Relaxed crystal structures

Hf24ZrSi7O64 (P-42m), relaxed in r2SCAN:
{"group": "P-42m", "cell": {"a": 9.905, "c": 10.389}, "sites": [["Zr", "1a", 0, 0, 0], ["Si", "1d", 0.5, 0.5, 0], ["Si", "2e", 0.5, 0, 0], ["Si", "4n", 0.2491, 0.2491, 0.4985], ["Hf", "1c", 0, 0, 0.5], ["Hf", "1b", 0.5, 0.5, 0.5], ["Hf", "2f", 0.5, 0, 0.5], ["Hf", "4n", 0.2541, 0.2541, -0.0048], ["Hf", "8o", -0.0035, 0.2503, 0.2488], ["Hf", "8o", 0.4966, 0.2508, 0.2538], ["O", "4n", 0.1203, 0.1203, 0.9], ["O", "4n", 0.5998, 0.5998, 0.915], ["O", "8o", 0.6041, 0.1004, 0.9172], ["O", "4n", 0.3508, 0.3508, 0.4153], ["O", "4n", 0.1497, 0.1497, 0.4113], ["O", "8o", 0.3511, 0.1489, 0.5824], ["O", "4n", 0.0957, 0.0957, 0.6572], ["O", "4n", 0.5944, 0.5944, 0.6595], ["O", "8o", 0.5956, 0.0933, 0.6614], ["O", "4n", 0.3414, 0.3414, 0.1625], ["O", "4n", 0.1423, 0.1423, 0.1507], ["O", "8o", 0.3532, 0.1569, 0.8359]]}

ThHf24Si7O64 (P-42m), relaxed in r2SCAN:
{"group": "P-42m", "cell": {"a": 9.944, "c": 10.419}, "sites": [["Th", "1a", 0, 0, 0], ["Si", "1d", 0.5, 0.5, 0], ["Si", "2e", 0.5, 0, 0], ["Si", "4n", 0.2483, 0.2483, 0.4985], ["Hf", "1c", 0, 0, 0.5], ["Hf", "1b", 0.5, 0.5, 0.5], ["Hf", "2f", 0.5, 0, 0.5], ["Hf", "4n", 0.2579, 0.2579, -0.0074], ["Hf", "8o", -0.0062, 0.2518, 0.2504], ["Hf", "8o", 0.4947, 0.2513, 0.2558], ["O", "4n", 0.1304, 0.1304, 0.8892], ["O", "4n", 0.599, 0.599, 0.915], ["O", "8o", 0.6058, 0.0999, 0.9182], ["O", "4n", 0.3502, 0.3502, 0.4161], ["O", "4n", 0.1498, 0.1498, 0.4111], ["O", "8o", 0.35, 0.1485, 0.5825], ["O", "4n", 0.0954, 0.0954, 0.6556], ["O", "4n", 0.594, 0.594, 0.6588], ["O", "8o", 0.5952, 0.0931, 0.6604], ["O", "4n", 0.3418, 0.3418, 0.1626], ["O", "4n", 0.1416, 0.1416, 0.1524], ["O", "8o", 0.3593, 0.1573, 0.8349]]}

PbHf24Si7O64 (P-42m), relaxed in r2SCAN:
{"group": "P-42m", "cell": {"a": 9.914, "c": 10.407}, "sites": [["Pb", "1a", 0, 0, 0], ["Si", "1d", 0.5, 0.5, 0], ["Si", "2e", 0.5, 0, 0], ["Si", "4n", 0.2491, 0.2491, 0.4989], ["Hf", "1c", 0, 0, 0.5], ["Hf", "1b", 0.5, 0.5, 0.5], ["Hf", "2f", 0.5, 0, 0.5], ["Hf", "4n", 0.2555, 0.2555, -0.0037], ["Hf", "8o", -0.0034, 0.2509, 0.2498], ["Hf", "8o", 0.497, 0.2507, 0.254], ["O", "4n", 0.1228, 0.1228, 0.8979], ["O", "4n", 0.5998, 0.5998, 0.9154], ["O", "8o", 0.6037, 0.1006, 0.9172], ["O", "4n", 0.3508, 0.3508, 0.4158], ["O", "4n", 0.1494, 0.1494, 0.4127], ["O", "8o", 0.351, 0.1488, 0.5827], ["O", "4n", 0.0955, 0.0955, 0.6576], ["O", "4n", 0.5944, 0.5944, 0.6595], ["O", "8o", 0.5952, 0.0937, 0.6609], ["O", "4n", 0.3429, 0.3429, 0.1628], ["O", "4n", 0.146, 0.146, 0.1542], ["O", "8o", 0.3531, 0.1571, 0.8357]]}

ScPaHf23Si7O64 (P-42m), relaxed in r2SCAN:
{"group": "P-42m", "cell": {"a": 9.93, "c": 10.398}, "sites": [["Pa", "1a", 0, 0, 0], ["Si", "1d", 0.5, 0.5, 0], ["Si", "2e", 0.5, 0, 0], ["Si", "4n", 0.2487, 0.2487, 0.496], ["Sc", "1c", 0, 0, 0.5], ["Hf", "1b", 0.5, 0.5, 0.5], ["Hf", "2f", 0.5, 0, 0.5], ["Hf", "4n", 0.257, 0.257, -0.0068], ["Hf", "8o", -0.0041, 0.2499, 0.2538], ["Hf", "8o", 0.496, 0.2508, 0.2546], ["O", "4n", 0.1252, 0.1252, 0.8935], ["O", "4n", 0.5993, 0.5993, 0.9151], ["O", "8o", 0.6046, 0.1012, 0.9184], ["O", "4n", 0.3517, 0.3517, 0.4156], ["O", "4n", 0.1539, 0.1539, 0.402], ["O", "8o", 0.3495, 0.1478, 0.5805], ["O", "4n", 0.0969, 0.0969, 0.655], ["O", "4n", 0.5946, 0.5946, 0.6596], ["O", "8o", 0.5936, 0.093, 0.6614], ["O", "4n", 0.3408, 0.3408, 0.1625], ["O", "4n", 0.1378, 0.1378, 0.1467], ["O", "8o", 0.3548, 0.1568, 0.834]]}

ScPaHf23Si7O64 (P1), relaxed in r2SCAN:
{"group": "P1", "cell": {"a": 9.947, "b": 9.923, "c": 10.412, "alpha": 91.59, "beta": 90.87, "gamma": 90.15}, "sites": [["Pa", "1a", 0.007, -0.0019, 0.0016], ["Sc", "1a", 0.9962, 0.2447, 0.2483], ["Si", "1a", 0.5111, 0.4952, 0.0003], ["Si", "1a", 0.508, -0.0052, 0.0019], ["Si", "1a", 0.0136, 0.4963, -0.002], ["Si", "1a", 0.2445, 0.2526, 0.4992], ["Si", "1a", 0.746, 0.7581, 0.4968], ["Si", "1a", 0.2434, 0.7562, 0.4998], ["Si", "1a", 0.7456, 0.2556, 0.5037], ["Hf", "1a", -0.0068, 0.0067, 0.4969], ["Hf", "1a", 0.4934, 0.5049, 0.4992], ["Hf", "1a", 0.4975, 0.004, 0.4991], ["Hf", "1a", -0.0065, 0.5023, 0.4979], ["Hf", "1a", 0.264, 0.2537, 0.9939], ["Hf", "1a", 0.752, 0.7376, 0.9945], ["Hf", "1a", 0.2668, 0.7387, 0.0057], ["Hf", "1a", 0.7494, 0.2527, 0.0083], ["Hf", "1a", 0.0095, 0.7359, 0.2431], ["Hf", "1a", 0.2434, 0.0063, 0.7469], ["Hf", "1a", 0.7385, 0.9949, 0.7558], ["Hf", "1a", -0.0043, 0.2571, 0.7486], ["Hf", "1a", 0.9854, 0.7556, 0.7394], ["Hf", "1a", 0.7498, -0.0027, 0.2526], ["Hf", "1a", 0.2466, 0.9878, 0.2576], ["Hf", "1a", 0.497, 0.2416, 0.2523], ["Hf", "1a", 0.5088, 0.7399, 0.2487], ["Hf", "1a", 0.2404, 0.5053, 0.7461], ["Hf", "1a", 0.7391, 0.4946, 0.7492], ["Hf", "1a", 0.495, 0.2583, 0.7416], ["Hf", "1a", 0.4885, 0.756, 0.7403], ["Hf", "1a", 0.7452, 0.4912, 0.26], ["Hf", "1a", 0.244, 0.4846, 0.2595], ["O", "1a", 0.1295, 0.1216, 0.8942], ["O", "1a", 0.876, 0.8737, 0.8933], ["O", "1a", 0.1292, 0.8662, 0.1035], ["O", "1a", 0.8766, 0.1185, 0.1045], ["O", "1a", 0.6169, 0.5841, 0.9162], ["O", "1a", 0.4089, 0.3949, 0.9159], ["O", "1a", 0.605, 0.3963, 0.0888], ["O", "1a", 0.4196, 0.6066, 0.0794], ["O", "1a", 0.6176, 0.0867, 0.9212], ["O", "1a", 0.4015, 0.8941, 0.918], ["O", "1a", 0.1136, 0.3952, 0.0817], ["O", "1a", 0.9198, 0.6104, 0.0759], ["O", "1a", 0.4095, 0.1043, 0.0804], ["O", "1a", 0.6108, 0.8929, 0.084], ["O", "1a", 0.9102, 0.3901, 0.9169], ["O", "1a", 0.1176, 0.5939, 0.9157], ["O", "1a", 0.3418, 0.3555, 0.4169], ["O", "1a", 0.6442, 0.6516, 0.4157], ["O", "1a", 0.3491, 0.6588, 0.5808], ["O", "1a", 0.6423, 0.3554, 0.5883], ["O", "1a", 0.151, 0.1451, 0.4122], ["O", "1a", 0.8384, 0.8594, 0.4101], ["O", "1a", 0.1446, 0.8548, 0.5893], ["O", "1a", 0.8509, 0.164, 0.5899], ["O", "1a", 0.3516, 0.1591, 0.5832], ["O", "1a", 0.6441, 0.8567, 0.5835], ["O", "1a", 0.1435, 0.6516, 0.4151], ["O", "1a", 0.8357, 0.3636, 0.421], ["O", "1a", 0.6438, 0.151, 0.4211], ["O", "1a", 0.3391, 0.8598, 0.4182], ["O", "1a", 0.8527, 0.6633, 0.5789], ["O", "1a", 0.1435, 0.355, 0.5826], ["O", "1a", 0.0937, 0.1022, 0.6549], ["O", "1a", 0.8991, 0.9162, 0.6564], ["O", "1a", 0.0857, 0.9023, 0.3409], ["O", "1a", 0.8985, 0.1006, 0.3462], ["O", "1a", 0.5932, 0.6001, 0.6589], ["O", "1a", 0.4015, 0.4156, 0.6603], ["O", "1a", 0.5855, 0.404, 0.3426], ["O", "1a", 0.402, 0.5955, 0.3375], ["O", "1a", 0.5939, 0.0984, 0.663], ["O", "1a", 0.4015, 0.9148, 0.6598], ["O", "1a", 0.0859, 0.403, 0.342], ["O", "1a", 0.9026, 0.5972, 0.3367], ["O", "1a", 0.4016, 0.094, 0.3395], ["O", "1a", 0.5896, 0.9062, 0.3378], ["O", "1a", 0.9033, 0.4142, 0.6632], ["O", "1a", 0.0914, 0.6018, 0.6576], ["O", "1a", 0.3475, 0.3418, 0.1625], ["O", "1a", 0.6722, 0.6542, 0.1643], ["O", "1a", 0.3484, 0.6552, 0.8356], ["O", "1a", 0.662, 0.3323, 0.8375], ["O", "1a", 0.1458, 0.1309, 0.1462], ["O", "1a", 0.8664, 0.8576, 0.1478], ["O", "1a", 0.1391, 0.8593, 0.8477], ["O", "1a", 0.8641, 0.1375, 0.8521], ["O", "1a", 0.3608, 0.152, 0.8354], ["O", "1a", 0.6469, 0.8331, 0.8347], ["O", "1a", 0.1713, 0.6412, 0.1655], ["O", "1a", 0.8491, 0.3572, 0.1609], ["O", "1a", 0.6525, 0.1555, 0.1689], ["O", "1a", 0.3612, 0.8448, 0.1655], ["O", "1a", 0.8499, 0.6413, 0.8329], ["O", "1a", 0.1627, 0.3484, 0.832]]}

ScPaHf23Si7O64 (P1), no spin, relaxed in r2SCAN:
{"group": "P1", "cell": {"a": 9.929, "b": 9.948, "c": 10.425, "alpha": 92.1, "beta": 91.41, "gamma": 89.58}, "sites": [["Pa", "1a", 0.0077, -0.0043, 0.0001], ["Hf", "1a", 0.9937, 0.2415, 0.2546], ["Si", "1a", 0.5088, 0.4983, 0.0012], ["Si", "1a", 0.5063, -0.0016, -0.0029], ["Si", "1a", 0.0099, 0.4981, -0.0037], ["Si", "1a", 0.2464, 0.2555, 0.4979], ["Si", "1a", 0.7475, 0.757, 0.496], ["Si", "1a", 0.2444, 0.7561, 0.4999], ["Si", "1a", 0.7482, 0.2536, 0.5014], ["Hf", "1a", -0.0055, 0.003, 0.5032], ["Hf", "1a", 0.4947, 0.5046, 0.4999], ["Hf", "1a", 0.4979, 0.0035, 0.4993], ["Hf", "1a", -0.0048, 0.5037, 0.4995], ["Hf", "1a", 0.2655, 0.2574, 0.9923], ["Hf", "1a", 0.748, 0.739, 0.9949], ["Sc", "1a", 0.2631, 0.7378, 0.0087], ["Hf", "1a", 0.7483, 0.253, 0.0063], ["Hf", "1a", 0.0053, 0.7374, 0.2456], ["Hf", "1a", 0.2459, 0.0007, 0.753], ["Hf", "1a", 0.7369, 0.9901, 0.7557], ["Hf", "1a", -0.0057, 0.2549, 0.7496], ["Hf", "1a", 0.9842, 0.7503, 0.7445], ["Hf", "1a", 0.7431, -0.0058, 0.2512], ["Hf", "1a", 0.2446, 0.983, 0.2591], ["Hf", "1a", 0.495, 0.2398, 0.253], ["Hf", "1a", 0.5016, 0.7384, 0.2492], ["Hf", "1a", 0.2399, 0.5046, 0.7497], ["Hf", "1a", 0.7381, 0.4921, 0.7498], ["Hf", "1a", 0.4937, 0.2571, 0.7393], ["Hf", "1a", 0.4832, 0.7535, 0.7432], ["Hf", "1a", 0.7416, 0.4949, 0.2579], ["Hf", "1a", 0.2443, 0.4888, 0.2567], ["O", "1a", 0.132, 0.1215, 0.9002], ["O", "1a", 0.872, 0.8727, 0.8952], ["O", "1a", 0.1258, 0.8697, 0.1094], ["O", "1a", 0.8814, 0.1238, 0.1045], ["O", "1a", 0.6117, 0.5869, 0.9161], ["O", "1a", 0.4067, 0.3975, 0.9159], ["O", "1a", 0.6091, 0.4002, 0.0863], ["O", "1a", 0.4177, 0.604, 0.0862], ["O", "1a", 0.6177, 0.0895, 0.9192], ["O", "1a", 0.3989, 0.9031, 0.9102], ["O", "1a", 0.1121, 0.3967, 0.0799], ["O", "1a", 0.9137, 0.6094, 0.0765], ["O", "1a", 0.4108, 0.1102, 0.0772], ["O", "1a", 0.6105, 0.8989, 0.0814], ["O", "1a", 0.9055, 0.3895, 0.9173], ["O", "1a", 0.1072, 0.5937, 0.9102], ["O", "1a", 0.3433, 0.3554, 0.4149], ["O", "1a", 0.6455, 0.6496, 0.4158], ["O", "1a", 0.3515, 0.6602, 0.5812], ["O", "1a", 0.6465, 0.3562, 0.5851], ["O", "1a", 0.1454, 0.1514, 0.4129], ["O", "1a", 0.8403, 0.8561, 0.4096], ["O", "1a", 0.148, 0.8565, 0.5901], ["O", "1a", 0.8544, 0.1626, 0.588], ["O", "1a", 0.3555, 0.1615, 0.579], ["O", "1a", 0.648, 0.8583, 0.5824], ["O", "1a", 0.1434, 0.6506, 0.4168], ["O", "1a", 0.8432, 0.3546, 0.4172], ["O", "1a", 0.6452, 0.149, 0.4194], ["O", "1a", 0.3402, 0.8568, 0.4164], ["O", "1a", 0.8549, 0.6624, 0.5785], ["O", "1a", 0.1463, 0.3586, 0.5814], ["O", "1a", 0.0975, 0.102, 0.658], ["O", "1a", 0.9013, 0.914, 0.6593], ["O", "1a", 0.0864, 0.9013, 0.3464], ["O", "1a", 0.8988, 0.0951, 0.3449], ["O", "1a", 0.5941, 0.6008, 0.6592], ["O", "1a", 0.403, 0.4172, 0.6604], ["O", "1a", 0.5872, 0.4033, 0.3412], ["O", "1a", 0.4008, 0.5953, 0.3404], ["O", "1a", 0.5964, 0.0992, 0.6608], ["O", "1a", 0.4033, 0.9152, 0.658], ["O", "1a", 0.0871, 0.4035, 0.339], ["O", "1a", 0.9022, 0.5946, 0.3368], ["O", "1a", 0.4002, 0.0927, 0.3382], ["O", "1a", 0.5889, 0.9042, 0.3375], ["O", "1a", 0.9046, 0.4142, 0.6632], ["O", "1a", 0.0939, 0.6033, 0.6567], ["O", "1a", 0.3486, 0.344, 0.1619], ["O", "1a", 0.6695, 0.6588, 0.1655], ["O", "1a", 0.3451, 0.6558, 0.8376], ["O", "1a", 0.6601, 0.3323, 0.8362], ["O", "1a", 0.1431, 0.1344, 0.1548], ["O", "1a", 0.8635, 0.8589, 0.1478], ["O", "1a", 0.1327, 0.862, 0.8479], ["O", "1a", 0.8642, 0.1356, 0.8511], ["O", "1a", 0.3594, 0.1559, 0.832], ["O", "1a", 0.6437, 0.8333, 0.8344], ["O", "1a", 0.1646, 0.6424, 0.1675], ["O", "1a", 0.8513, 0.3573, 0.1638], ["O", "1a", 0.6545, 0.158, 0.169], ["O", "1a", 0.3623, 0.8495, 0.1636], ["O", "1a", 0.8446, 0.6412, 0.833], ["O", "1a", 0.1607, 0.3474, 0.8313]]}

ScPaHf23Si7O64 (P1), relaxed in r2SCAN:
{"group": "P1", "cell": {"a": 11.128, "b": 9.89, "c": 10.409, "alpha": 90.5, "beta": 90.31, "gamma": 63.78}, "sites": [["Pa", "1a", 0.0099, 0.9956, 0.001], ["Sc", "1a", 0.9955, 0.2441, 0.2507], ["Si", "1a", 0.5166, 0.2399, 0.0004], ["Si", "1a", 0.5114, 0.7428, 0.0007], ["Si", "1a", 0.0181, 0.4902, 0.9991], ["Si", "1a", 0.2367, 0.1306, 0.4967], ["Si", "1a", 0.7389, 0.8827, 0.4962], ["Si", "1a", 0.2363, 0.6328, 0.5021], ["Si", "1a", 0.7372, 0.3829, 0.5056], ["Hf", "1a", 0.987, 0.0089, 0.4966], ["Hf", "1a", 0.4906, 0.2552, 0.499], ["Hf", "1a", 0.4878, 0.7572, 0.4998], ["Hf", "1a", 0.9885, 0.5045, 0.4978], ["Hf", "1a", 0.2687, 0.1234, 0.9924], ["Hf", "1a", 0.7559, 0.8602, 0.9931], ["Hf", "1a", 0.2701, 0.6041, 0.0083], ["Hf", "1a", 0.7556, 0.3819, 0.0097], ["Hf", "1a", 0.0094, 0.7292, 0.2449], ["Hf", "1a", 0.2437, 0.8926, 0.7406], ["Hf", "1a", 0.7453, 0.1358, 0.7503], ["Hf", "1a", 1.0066, 0.2609, 0.7524], ["Hf", "1a", 0.9935, 0.7618, 0.7447], ["Hf", "1a", 0.75, 0.1187, 0.2504], ["Hf", "1a", 0.2444, 0.8667, 0.2576], ["Hf", "1a", 0.5076, 0.985, 0.2462], ["Hf", "1a", 0.4983, 0.4883, 0.2577], ["Hf", "1a", 0.2462, 0.395, 0.743], ["Hf", "1a", 0.7405, 0.6351, 0.7421], ["Hf", "1a", 0.4984, 0.0135, 0.7422], ["Hf", "1a", 0.5032, 0.5107, 0.7527], ["Hf", "1a", 0.7427, 0.6182, 0.2594], ["Hf", "1a", 0.2452, 0.3553, 0.2563], ["O", "1a", 0.1313, 0.063, 0.8917], ["O", "1a", 0.8838, 0.9325, 0.8943], ["O", "1a", 0.131, 0.802, 0.1035], ["O", "1a", 0.8785, 0.1798, 0.1054], ["O", "1a", 0.6172, 0.7825, 0.9142], ["O", "1a", 0.4146, 0.19, 0.917], ["O", "1a", 0.6139, 0.5968, 0.0877], ["O", "1a", 0.415, 0.3932, 0.0817], ["O", "1a", 0.6177, 0.2894, 0.9179], ["O", "1a", 0.4155, 0.6825, 0.9205], ["O", "1a", 0.1215, 0.3384, 0.0812], ["O", "1a", 0.9218, 0.6494, 0.077], ["O", "1a", 0.4174, 0.8994, 0.0794], ["O", "1a", 0.6155, 0.0879, 0.0828], ["O", "1a", 0.9205, 0.4286, 0.9211], ["O", "1a", 0.1184, 0.5426, 0.9148], ["O", "1a", 0.3375, 0.1832, 0.4174], ["O", "1a", 0.6378, 0.8305, 0.4129], ["O", "1a", 0.337, 0.4806, 0.5828], ["O", "1a", 0.636, 0.5349, 0.5902], ["O", "1a", 0.1446, 0.0711, 0.4086], ["O", "1a", 0.8339, 0.9373, 0.4098], ["O", "1a", 0.1393, 0.7822, 0.5905], ["O", "1a", 0.8332, 0.234, 0.5923], ["O", "1a", 0.3358, 0.9794, 0.5818], ["O", "1a", 0.6358, 0.0344, 0.5792], ["O", "1a", 0.1333, 0.586, 0.4173], ["O", "1a", 0.8315, 0.4426, 0.4231], ["O", "1a", 0.6331, 0.335, 0.423], ["O", "1a", 0.3337, 0.6886, 0.4196], ["O", "1a", 0.8385, 0.732, 0.5804], ["O", "1a", 0.1337, 0.2807, 0.581], ["O", "1a", 0.0825, 0.0573, 0.6552], ["O", "1a", 0.8938, 0.9598, 0.6537], ["O", "1a", 0.0817, 0.8618, 0.3403], ["O", "1a", 0.8917, 0.1531, 0.3483], ["O", "1a", 0.5847, 0.8063, 0.6566], ["O", "1a", 0.3942, 0.2117, 0.657], ["O", "1a", 0.5824, 0.6112, 0.3444], ["O", "1a", 0.3927, 0.3952, 0.3424], ["O", "1a", 0.583, 0.3034, 0.6671], ["O", "1a", 0.3976, 0.7086, 0.6629], ["O", "1a", 0.0835, 0.3602, 0.3406], ["O", "1a", 0.8979, 0.6457, 0.337], ["O", "1a", 0.3997, 0.8947, 0.3366], ["O", "1a", 0.5847, 0.1146, 0.3333], ["O", "1a", 0.8982, 0.4585, 0.6628], ["O", "1a", 0.0838, 0.5554, 0.6593], ["O", "1a", 0.3522, 0.1609, 0.1628], ["O", "1a", 0.6724, 0.82, 0.1637], ["O", "1a", 0.3516, 0.4844, 0.8373], ["O", "1a", 0.6701, 0.505, 0.8374], ["O", "1a", 0.1479, 0.0582, 0.144], ["O", "1a", 0.868, 0.9231, 0.1475], ["O", "1a", 0.1444, 0.7925, 0.8478], ["O", "1a", 0.8681, 0.2068, 0.8528], ["O", "1a", 0.3628, 0.9702, 0.8351], ["O", "1a", 0.656, 0.0131, 0.8318], ["O", "1a", 0.1717, 0.5555, 0.1679], ["O", "1a", 0.8523, 0.4313, 0.1637], ["O", "1a", 0.6537, 0.3296, 0.169], ["O", "1a", 0.3611, 0.6668, 0.1657], ["O", "1a", 0.8533, 0.7146, 0.8339], ["O", "1a", 0.1703, 0.271, 0.8306]]}

Hf3SiO8 (I-42m), relaxed in HSE06:
{"group": "I-42m", "cell": {"a": 4.935, "c": 10.392}, "sites": [["Hf", "2a", 0, 0, 0], ["Hf", "4d", 0, 0.5, 0.25], ["Si", "2b", 0, 0, 0.5], ["O", "8i", 0.19, 0.19, 0.1611], ["O", "8i", 0.2023, 0.2023, 0.416]]}

Hf24Si7PoO64 (P-42m), relaxed in r2SCAN:
{"group": "P-42m", "cell": {"a": 9.928, "c": 10.411}, "sites": [["Po", "1a", 0, 0, 0], ["Si", "1d", 0.5, 0.5, 0], ["Si", "2e", 0.5, 0, 0], ["Si", "4n", 0.2487, 0.2487, 0.4986], ["Hf", "1c", 0, 0, 0.5], ["Hf", "1b", 0.5, 0.5, 0.5], ["Hf", "2f", 0.5, 0, 0.5], ["Hf", "4n", 0.2566, 0.2566, -0.0057], ["Hf", "8o", -0.0048, 0.2511, 0.2498], ["Hf", "8o", 0.4957, 0.251, 0.255], ["O", "4n", 0.1266, 0.1266, 0.8934], ["O", "4n", 0.5994, 0.5994, 0.9151], ["O", "8o", 0.6048, 0.1002, 0.9177], ["O", "4n", 0.3505, 0.3505, 0.4158], ["O", "4n", 0.1498, 0.1498, 0.4114], ["O", "8o", 0.3506, 0.1487, 0.5824], ["O", "4n", 0.0955, 0.0955, 0.6564], ["O", "4n", 0.5942, 0.5942, 0.6591], ["O", "8o", 0.5953, 0.0932, 0.6608], ["O", "4n", 0.342, 0.342, 0.1627], ["O", "4n", 0.143, 0.143, 0.1523], ["O", "8o", 0.3563, 0.1573, 0.8352]]}

Hf24Si7PoO64 (C2), relaxed in r2SCAN:
{"group": "C2", "cell": {"a": 9.891, "b": 19.968, "c": 10.42, "beta": 90.1}, "sites": [["Hf", "2a", 0, 0, 0], ["Hf", "2a", 0, 0.2477, 0], ["Hf", "2a", 0, 0.4994, 0], ["Hf", "2a", 0, 0.7499, 0], ["Hf", "4c", 0.007, 0.6224, 0.2412], ["Hf", "4c", 0.0092, 0.1189, 0.2514], ["Hf", "4c", 0.015, 0.8707, 0.2432], ["Hf", "4c", 0.0194, 0.3694, 0.2437], ["Hf", "4c", 0.236, 0.4887, 0.7448], ["Hf", "4c", 0.2372, 0.2427, 0.7574], ["Hf", "4c", 0.2386, 0.7406, 0.7465], ["Hf", "4c", 0.2403, 0.615, 0.4925], ["Hf", "4c", 0.2403, 0.9944, 0.7503], ["Hf", "4c", 0.2419, 0.3586, 0.5078], ["Si", "2b", 0, 0.2354, 0.5], ["Si", "2b", 0, 0.4849, 0.5], ["Si", "2b", 0, 0.7372, 0.5], ["Si", "4c", 0.2496, 0.1245, 0.0048], ["Si", "4c", 0.2497, 0.8755, 0.9977], ["Po", "2b", 0, 0.988, 0.5], ["O", "4c", 0.0923, 0.2964, 0.8429], ["O", "4c", 0.0938, 0.2014, 0.1671], ["O", "4c", 0.0944, 0.6851, 0.4132], ["O", "4c", 0.0941, 0.7945, 0.837], ["O", "4c", 0.0947, 0.5443, 0.8371], ["O", "4c", 0.0973, 0.0467, 0.846], ["O", "4c", 0.0972, 0.4517, 0.1608], ["O", "4c", 0.0974, 0.7017, 0.156], ["O", "4c", 0.0968, 0.9525, 0.1578], ["O", "4c", 0.101, 0.286, 0.5829], ["O", "4c", 0.1016, 0.1852, 0.4175], ["O", "4c", 0.1027, 0.4346, 0.4161], ["O", "4c", 0.1082, 0.7851, 0.5792], ["O", "4c", 0.1098, 0.5334, 0.5778], ["O", "4c", 0.1246, 0.052, 0.6065], ["O", "4c", 0.1312, 0.9265, 0.3932], ["O", "4c", 0.1394, 0.9178, 0.6532], ["O", "4c", 0.1412, 0.4079, 0.6673], ["O", "4c", 0.1421, 0.5666, 0.3334], ["O", "4c", 0.1454, 0.0769, 0.0889], ["O", "4c", 0.1449, 0.8268, 0.0805], ["O", "4c", 0.1464, 0.0612, 0.3495], ["O", "4c", 0.1462, 0.5756, 0.0782], ["O", "4c", 0.1479, 0.3251, 0.0827], ["O", "4c", 0.1484, 0.6747, 0.9112], ["O", "4c", 0.1489, 0.9243, 0.91], ["O", "4c", 0.1509, 0.1765, 0.9219], ["O", "4c", 0.1515, 0.4264, 0.9178], ["O", "4c", 0.1535, 0.8115, 0.3345], ["O", "4c", 0.1568, 0.1654, 0.6677], ["O", "4c", 0.157, 0.6586, 0.6628], ["O", "4c", 0.1605, 0.3171, 0.3379]]}
